Relaxed surfaces of MnFeOsIr (P21/m)

Miller indices refer to the conventional cell with roughly a = 5.3 Å, b = 4.3 Å, c = 9.4 Å, beta = 92.5°. A slab's termination, or an adsorbate's site, needn't be the most stable one. Unless it was free, the lattice is the bulk crystal's, which may come from another functional.

A (010) slab (12 Fe, 12 Ir, 12 Mn and 12 Os atoms, net moment 2 μB), relaxed in r2SCAN:
48
Lattice="5.2552 0 0 -0.5385 9.4112 0 0 0 25.0728" pbc="T T F"
Mn 1.186 0.719 6.989
Mn 3.495 5.421 7.056
Ir 2.381 3.01 7.246
Fe 5.021 3.084 7.174
Fe 2.098 7.805 7.218
Os 3.849 0.739 7.299
Ir 0.862 5.482 7.251
Os 4.749 7.834 7.295
Os -0.041 1.561 9.296
Fe 2.576 1.58 9.335
Mn 1.18 3.952 9.324
Ir 3.819 3.962 9.316
Fe -0.318 6.315 9.339
Ir 2.345 6.343 9.327
Os 0.838 8.674 9.3
Mn 3.471 8.667 9.362
Mn 1.199 0.733 11.492
Os 3.854 0.771 11.466
Ir 2.38 3.057 11.473
Fe 5.023 3.072 11.45
Mn 3.537 5.44 11.469
Ir 0.905 5.462 11.475
Fe 2.113 7.826 11.454
Os 4.781 7.825 11.462
Os -0.064 1.586 13.611
Fe 2.604 1.585 13.619
Ir 3.811 3.949 13.597
Mn 1.18 3.972 13.604
Fe -0.306 6.339 13.623
Ir 2.337 6.354 13.6
Os 0.862 8.64 13.607
Mn 3.518 8.679 13.581
Mn 1.245 0.744 15.711
Ir 2.371 3.068 15.746
Fe 5.035 3.096 15.733
Mn 3.536 5.459 15.749
Fe 2.141 7.831 15.738
Os 3.879 0.737 15.773
Ir 0.898 5.45 15.757
Os 4.758 7.85 15.777
Os -0.032 1.577 17.778
Ir 3.854 3.929 17.822
Ir 2.336 6.401 17.827
Os 0.868 8.672 17.774
Fe 2.619 1.606 17.854
Fe -0.304 6.327 17.899
Mn 1.222 3.991 18.017
Mn 3.531 8.692 18.084

A (010) slab with N added as an adsorbate (24 Fe, 24 Ir, 24 Mn, 1 N and 24 Os atoms, net moment 4.3 μB), relaxed in r2SCAN with the first 48 atoms held:
97
Lattice="-10.5103 0 0 -4.7167 -9.4112 0 0 0 25.0728" pbc="T T F"
Mn -14.041 -8.692 5.739
Mn -8.786 -8.692 5.739
Mn -11.732 -3.991 5.806
Mn -6.477 -3.991 5.806
Fe -10.206 -6.327 5.924
Fe -4.951 -6.327 5.924
Os -11.378 -8.672 6.049
Os -6.123 -8.672 6.049
Ir -12.846 -6.401 5.996
Ir -7.591 -6.401 5.996
Ir -9.109 -3.929 6.001
Ir -3.854 -3.929 6.001
Os -10.478 -1.577 6.045
Fe -7.874 -1.606 5.968
Os -5.223 -1.577 6.045
Fe -2.619 -1.606 5.968
Os -10.013 -7.85 8.046
Os -4.758 -7.85 8.046
Fe -12.651 -7.831 8.085
Fe -7.396 -7.831 8.085
Mn -8.791 -5.459 8.074
Mn -3.536 -5.459 8.074
Ir -11.408 -5.45 8.066
Ir -6.153 -5.45 8.066
Fe -10.29 -3.096 8.089
Ir -7.626 -3.068 8.077
Fe -5.035 -3.096 8.089
Ir -2.371 -3.068 8.077
Os -9.134 -0.737 8.05
Mn -6.5 -0.744 8.112
Os -3.879 -0.737 8.05
Mn -1.245 -0.744 8.112
Mn -14.028 -8.679 10.242
Mn -8.773 -8.679 10.242
Os -11.373 -8.64 10.216
Os -6.117 -8.64 10.216
Ir -12.847 -6.354 10.223
Ir -7.592 -6.354 10.223
Fe -10.204 -6.339 10.2
Fe -4.949 -6.339 10.2
Mn -11.69 -3.972 10.219
Mn -6.435 -3.972 10.219
Ir -9.067 -3.949 10.225
Ir -3.811 -3.949 10.225
Os -10.446 -1.586 10.212
Fe -7.859 -1.585 10.204
Os -5.191 -1.586 10.212
Fe -2.604 -1.585 10.204
Ir -11.418 -5.462 12.346
Ir -7.635 -3.058 12.346
Ir -2.381 -3.06 12.347
Os -9.108 -0.769 12.35
Mn -6.452 -0.733 12.332
Mn -1.2 -0.73 12.337
Fe -12.624 -7.83 12.369
Os -10.035 -7.825 12.362
Fe -7.369 -7.826 12.373
Os -4.785 -7.827 12.36
Ir -6.165 -5.469 12.352
Mn -8.788 -5.445 12.356
Mn -3.539 -5.442 12.353
Fe -10.279 -3.073 12.364
Fe -5.024 -3.074 12.373
Os -3.853 -0.774 12.359
Mn -13.989 -8.664 14.459
Os -11.363 -8.66 14.52
Mn -8.745 -8.685 14.476
Os -6.099 -8.661 14.543
Ir -7.6 -6.36 14.521
Ir -12.855 -6.344 14.487
Fe -10.19 -6.307 14.474
Fe -4.936 -6.316 14.483
Mn -11.686 -3.952 14.489
Ir -9.071 -3.955 14.493
Mn -6.431 -3.963 14.492
Ir -3.812 -3.963 14.498
Os -10.454 -1.57 14.515
Fe -7.826 -1.575 14.474
Os -5.204 -1.583 14.53
Fe -2.567 -1.586 14.476
Os -4.738 -7.829 16.529
Os -9.086 -0.728 16.518
Fe -12.604 -7.788 16.606
Os -10.063 -7.743 16.585
Ir -6.1 -5.48 16.576
Ir -11.373 -5.445 16.564
Fe -10.257 -3.075 16.645
Ir -7.62 -3.007 16.56
Ir -2.346 -3.036 16.571
Os -3.806 -0.834 16.586
Fe -7.278 -7.755 16.717
Mn -8.745 -5.356 16.737
Fe -5.005 -3.095 16.65
Mn -3.48 -5.413 16.758
Mn -6.459 -0.728 16.786
Mn -1.131 -0.748 16.772
N -8.709 -8.634 17.59

A (010) slab with O added as an adsorbate (24 Fe, 24 Ir, 24 Mn, 1 O and 24 Os atoms, net moment 3.8 μB), relaxed in r2SCAN with the first 48 atoms held:
97
Lattice="-10.5103 0 0 -4.7167 -9.4112 0 0 0 25.0728" pbc="T T F"
Mn -14.041 -8.692 5.739
Mn -8.786 -8.692 5.739
Mn -11.732 -3.991 5.806
Mn -6.477 -3.991 5.806
Fe -10.206 -6.327 5.924
Fe -4.951 -6.327 5.924
Os -11.378 -8.672 6.049
Os -6.123 -8.672 6.049
Ir -12.846 -6.401 5.996
Ir -7.591 -6.401 5.996
Ir -9.109 -3.929 6.001
Ir -3.854 -3.929 6.001
Os -10.478 -1.577 6.045
Fe -7.874 -1.606 5.968
Os -5.223 -1.577 6.045
Fe -2.619 -1.606 5.968
Os -10.013 -7.85 8.046
Os -4.758 -7.85 8.046
Fe -12.651 -7.831 8.085
Fe -7.396 -7.831 8.085
Mn -8.791 -5.459 8.074
Mn -3.536 -5.459 8.074
Ir -11.408 -5.45 8.066
Ir -6.153 -5.45 8.066
Fe -10.29 -3.096 8.089
Ir -7.626 -3.068 8.077
Fe -5.035 -3.096 8.089
Ir -2.371 -3.068 8.077
Os -9.134 -0.737 8.05
Mn -6.5 -0.744 8.112
Os -3.879 -0.737 8.05
Mn -1.245 -0.744 8.112
Mn -14.028 -8.679 10.242
Mn -8.773 -8.679 10.242
Os -11.373 -8.64 10.216
Os -6.117 -8.64 10.216
Ir -12.847 -6.354 10.223
Ir -7.592 -6.354 10.223
Fe -10.204 -6.339 10.2
Fe -4.949 -6.339 10.2
Mn -11.69 -3.972 10.219
Mn -6.435 -3.972 10.219
Ir -9.067 -3.949 10.225
Ir -3.811 -3.949 10.225
Os -10.446 -1.586 10.212
Fe -7.859 -1.585 10.204
Os -5.191 -1.586 10.212
Fe -2.604 -1.585 10.204
Ir -6.166 -5.465 12.349
Ir -2.374 -3.055 12.349
Os -3.849 -0.765 12.349
Mn -6.449 -0.733 12.328
Mn -1.193 -0.726 12.338
Fe -12.618 -7.828 12.372
Os -10.033 -7.825 12.357
Fe -7.358 -7.828 12.372
Os -4.764 -7.821 12.355
Ir -11.421 -5.466 12.358
Mn -8.788 -5.444 12.361
Mn -3.536 -5.437 12.357
Fe -10.273 -3.07 12.376
Ir -7.635 -3.061 12.351
Fe -5.017 -3.07 12.366
Os -9.107 -0.77 12.352
Mn -8.71 -8.648 14.445
Mn -13.975 -8.667 14.466
Os -11.335 -8.666 14.521
Os -6.075 -8.649 14.491
Ir -12.866 -6.345 14.508
Fe -10.186 -6.308 14.477
Ir -7.582 -6.345 14.532
Fe -4.932 -6.321 14.496
Ir -9.066 -3.957 14.507
Mn -11.68 -3.949 14.493
Mn -6.421 -3.936 14.476
Ir -3.804 -3.947 14.503
Fe -7.814 -1.574 14.465
Fe -2.554 -1.567 14.476
Os -10.46 -1.549 14.546
Os -5.193 -1.55 14.522
Os -9.954 -7.812 16.514
Ir -6.106 -5.363 16.545
Os -9.024 -0.761 16.505
Os -3.839 -0.719 16.498
Fe -12.569 -7.795 16.612
Os -4.62 -7.762 16.581
Ir -11.339 -5.455 16.566
Ir -7.596 -2.988 16.563
Fe -4.98 -3.044 16.643
Ir -2.332 -2.987 16.568
Fe -7.335 -7.781 16.667
Fe -10.24 -3.068 16.66
Mn -8.731 -5.387 16.773
Mn -3.468 -5.384 16.755
Mn -6.402 -0.695 16.822
Mn -1.143 -0.718 16.865
O -5.966 -8.447 17.816

A (010) slab with O added as an adsorbate (24 Fe, 24 Ir, 24 Mn, 1 O and 24 Os atoms, net moment 3.2 μB), relaxed in r2SCAN with the first 48 atoms held:
97
Lattice="-10.5103 0 0 -4.7167 -9.4112 0 0 0 25.0728" pbc="T T F"
Mn -14.041 -8.692 5.739
Mn -8.786 -8.692 5.739
Mn -11.732 -3.991 5.806
Mn -6.477 -3.991 5.806
Fe -10.206 -6.327 5.924
Fe -4.951 -6.327 5.924
Os -11.378 -8.672 6.049
Os -6.123 -8.672 6.049
Ir -12.846 -6.401 5.996
Ir -7.591 -6.401 5.996
Ir -9.109 -3.929 6.001
Ir -3.854 -3.929 6.001
Os -10.478 -1.577 6.045
Fe -7.874 -1.606 5.968
Os -5.223 -1.577 6.045
Fe -2.619 -1.606 5.968
Os -10.013 -7.85 8.046
Os -4.758 -7.85 8.046
Fe -12.651 -7.831 8.085
Fe -7.396 -7.831 8.085
Mn -8.791 -5.459 8.074
Mn -3.536 -5.459 8.074
Ir -11.408 -5.45 8.066
Ir -6.153 -5.45 8.066
Fe -10.29 -3.096 8.089
Ir -7.626 -3.068 8.077
Fe -5.035 -3.096 8.089
Ir -2.371 -3.068 8.077
Os -9.134 -0.737 8.05
Mn -6.5 -0.744 8.112
Os -3.879 -0.737 8.05
Mn -1.245 -0.744 8.112
Mn -14.028 -8.679 10.242
Mn -8.773 -8.679 10.242
Os -11.373 -8.64 10.216
Os -6.117 -8.64 10.216
Ir -12.847 -6.354 10.223
Ir -7.592 -6.354 10.223
Fe -10.204 -6.339 10.2
Fe -4.949 -6.339 10.2
Mn -11.69 -3.972 10.219
Mn -6.435 -3.972 10.219
Ir -9.067 -3.949 10.225
Ir -3.811 -3.949 10.225
Os -10.446 -1.586 10.212
Fe -7.859 -1.585 10.204
Os -5.191 -1.586 10.212
Fe -2.604 -1.585 10.204
Ir -11.412 -5.455 12.345
Mn -3.533 -5.438 12.348
Mn -6.45 -0.728 12.329
Mn -1.194 -0.731 12.341
Fe -12.618 -7.821 12.364
Os -10.024 -7.821 12.356
Fe -7.361 -7.827 12.381
Os -4.777 -7.825 12.357
Ir -6.165 -5.464 12.351
Mn -8.781 -5.439 12.361
Fe -10.269 -3.064 12.374
Ir -7.628 -3.053 12.35
Fe -5.016 -3.075 12.363
Ir -2.376 -3.051 12.352
Os -9.106 -0.768 12.358
Os -3.852 -0.769 12.36
Os -11.341 -8.659 14.499
Mn -8.709 -8.684 14.483
Os -6.069 -8.655 14.528
Mn -13.965 -8.649 14.454
Ir -7.582 -6.353 14.525
Ir -12.84 -6.327 14.485
Fe -10.173 -6.295 14.461
Fe -4.922 -6.304 14.472
Mn -6.416 -3.956 14.488
Ir -3.807 -3.951 14.499
Mn -11.664 -3.937 14.475
Ir -9.051 -3.946 14.509
Fe -7.82 -1.565 14.479
Os -5.208 -1.567 14.513
Fe -2.588 -1.561 14.513
Os -10.457 -1.542 14.555
Os -10.006 -7.776 16.487
Os -4.658 -7.791 16.502
Ir -2.292 -3.049 16.55
Os -9.068 -0.716 16.521
Fe -12.559 -7.777 16.592
Ir -6.074 -5.453 16.568
Ir -11.335 -5.439 16.556
Ir -7.583 -2.994 16.564
Fe -4.95 -3.023 16.635
Os -3.814 -0.69 16.599
Fe -7.272 -7.767 16.736
Fe -10.209 -3.065 16.658
Mn -8.71 -5.397 16.767
Mn -3.453 -5.391 16.764
Mn -6.392 -0.692 16.77
Mn -1.129 -0.696 16.893
O -7.251 -9.281 17.889

A (010) slab (24 Fe, 24 Ir, 24 Mn and 24 Os atoms, net moment 4.5 μB), relaxed in r2SCAN with the first 48 atoms held:
96
Lattice="-10.5103 0 0 -4.7167 -9.4112 0 0 0 25.0728" pbc="T T F"
Mn -14.041 -8.692 5.739
Mn -8.786 -8.692 5.739
Mn -11.732 -3.991 5.806
Mn -6.477 -3.991 5.806
Fe -10.206 -6.327 5.924
Fe -4.951 -6.327 5.924
Os -11.378 -8.672 6.049
Os -6.123 -8.672 6.049
Ir -12.846 -6.401 5.996
Ir -7.591 -6.401 5.996
Ir -9.109 -3.929 6.001
Ir -3.854 -3.929 6.001
Os -10.478 -1.577 6.045
Fe -7.874 -1.606 5.968
Os -5.223 -1.577 6.045
Fe -2.619 -1.606 5.968
Os -10.013 -7.85 8.046
Os -4.758 -7.85 8.046
Fe -12.651 -7.831 8.085
Fe -7.396 -7.831 8.085
Mn -8.791 -5.459 8.074
Mn -3.536 -5.459 8.074
Ir -11.408 -5.45 8.066
Ir -6.153 -5.45 8.066
Fe -10.29 -3.096 8.089
Ir -7.626 -3.068 8.077
Fe -5.035 -3.096 8.089
Ir -2.371 -3.068 8.077
Os -9.134 -0.737 8.05
Mn -6.5 -0.744 8.112
Os -3.879 -0.737 8.05
Mn -1.245 -0.744 8.112
Mn -14.028 -8.679 10.242
Mn -8.773 -8.679 10.242
Os -11.373 -8.64 10.216
Os -6.117 -8.64 10.216
Ir -12.847 -6.354 10.223
Ir -7.592 -6.354 10.223
Fe -10.204 -6.339 10.2
Fe -4.949 -6.339 10.2
Mn -11.69 -3.972 10.219
Mn -6.435 -3.972 10.219
Ir -9.067 -3.949 10.225
Ir -3.811 -3.949 10.225
Os -10.446 -1.586 10.212
Fe -7.859 -1.585 10.204
Os -5.191 -1.586 10.212
Fe -2.604 -1.585 10.204
Ir -11.416 -5.463 12.348
Ir -6.161 -5.463 12.348
Ir -7.636 -3.058 12.35
Mn -6.455 -0.733 12.33
Mn -1.2 -0.733 12.33
Fe -12.623 -7.826 12.37
Os -10.036 -7.826 12.359
Fe -7.368 -7.826 12.369
Os -4.781 -7.826 12.359
Mn -8.792 -5.44 12.355
Mn -3.536 -5.44 12.355
Fe -10.278 -3.073 12.373
Fe -5.022 -3.073 12.373
Ir -2.381 -3.057 12.35
Os -9.11 -0.771 12.356
Os -3.855 -0.771 12.356
Mn -13.978 -8.664 14.46
Os -11.344 -8.674 14.524
Mn -8.722 -8.665 14.46
Os -6.088 -8.673 14.524
Ir -12.852 -6.341 14.497
Fe -10.189 -6.314 14.481
Ir -7.597 -6.342 14.496
Fe -4.934 -6.314 14.481
Ir -9.07 -3.96 14.509
Ir -3.815 -3.96 14.509
Mn -11.687 -3.949 14.497
Mn -6.432 -3.949 14.497
Os -10.464 -1.558 14.528
Fe -7.829 -1.58 14.487
Os -5.21 -1.558 14.528
Fe -2.574 -1.58 14.488
Os -9.999 -7.832 16.527
Os -4.744 -7.831 16.527
Os -9.099 -0.736 16.524
Os -3.844 -0.736 16.524
Fe -12.602 -7.803 16.605
Fe -7.346 -7.803 16.605
Ir -11.366 -5.48 16.57
Ir -6.112 -5.48 16.57
Ir -7.631 -3.008 16.577
Ir -2.376 -3.008 16.577
Fe -10.272 -3.081 16.651
Fe -5.016 -3.08 16.651
Mn -8.744 -5.419 16.769
Mn -3.488 -5.418 16.77
Mn -6.438 -0.717 16.84
Mn -1.182 -0.716 16.84
